Relaxed structures: Fm-3m Cu(110) on F-43m BeSe(110)

2 cells of Cu(110) on 1 of BeSe(110), with [001] along [1-10]; the film is strained by +2.1% and +2.1% in the plane and −1.2% along its normal. The learned potential PET-MAD placed the film on the substrate, for up to three pairs of terminations. DFT then relaxed up to 6 Å on each side of the interface, with the rest of the substrate held and the rest of the film rigid, and the same atoms of each slab alone.

The slab of F-43m BeSe(110) alone (10 Be and 10 Se atoms), relaxed in r2SCAN+rVV10:
20
Lattice="3.6455 0 0 0 5.1555 0 0 0 30.24" pbc="T T F"
Se 0.002 1.208 6.819
Be 1.825 2.209 7.367
Be 0.003 0.011 8.697
Se 1.824 3.871 8.759
Se 0.001 1.28 10.566
Be 1.824 2.573 10.588
Be 0 0 12.387
Se 1.823 3.867 12.387
Se 0 1.289 14.21
Be 1.823 2.578 14.21
Be 0 0 16.033
Se 1.823 3.867 16.033
Se 0 1.289 17.856
Be 1.823 2.578 17.856
Se 1.822 3.855 19.684
Be 3.645 5.15 19.658
Se 3.645 1.293 21.489
Be 1.822 2.585 21.559
Be 3.645 4.801 22.89
Se 1.822 3.792 23.432

The strained slab of Fm-3m Cu(110) alone (20 Cu atoms), relaxed in r2SCAN+rVV10:
20
Lattice="3.6455 0 0 0 5.1555 0 0 0 24" pbc="T T F"
Cu 1.82 2.482 6.531
Cu 1.82 5.059 6.531
Cu 3.643 1.193 7.615
Cu 3.643 3.771 7.616
Cu 1.821 2.482 8.92
Cu 1.821 5.06 8.92
Cu 3.643 1.196 10.14
Cu 3.643 3.774 10.14
Cu 1.821 2.487 11.375
Cu 1.82 5.065 11.375
Cu 3.643 1.199 12.617
Cu 3.643 3.777 12.617
Cu 1.821 2.488 13.839
Cu 1.821 5.066 13.839
Cu 3.643 1.2 15.053
Cu 3.643 3.778 15.053
Cu 1.819 2.485 16.35
Cu 1.819 5.063 16.35
Cu 3.641 1.194 17.445
Cu 3.641 3.772 17.445
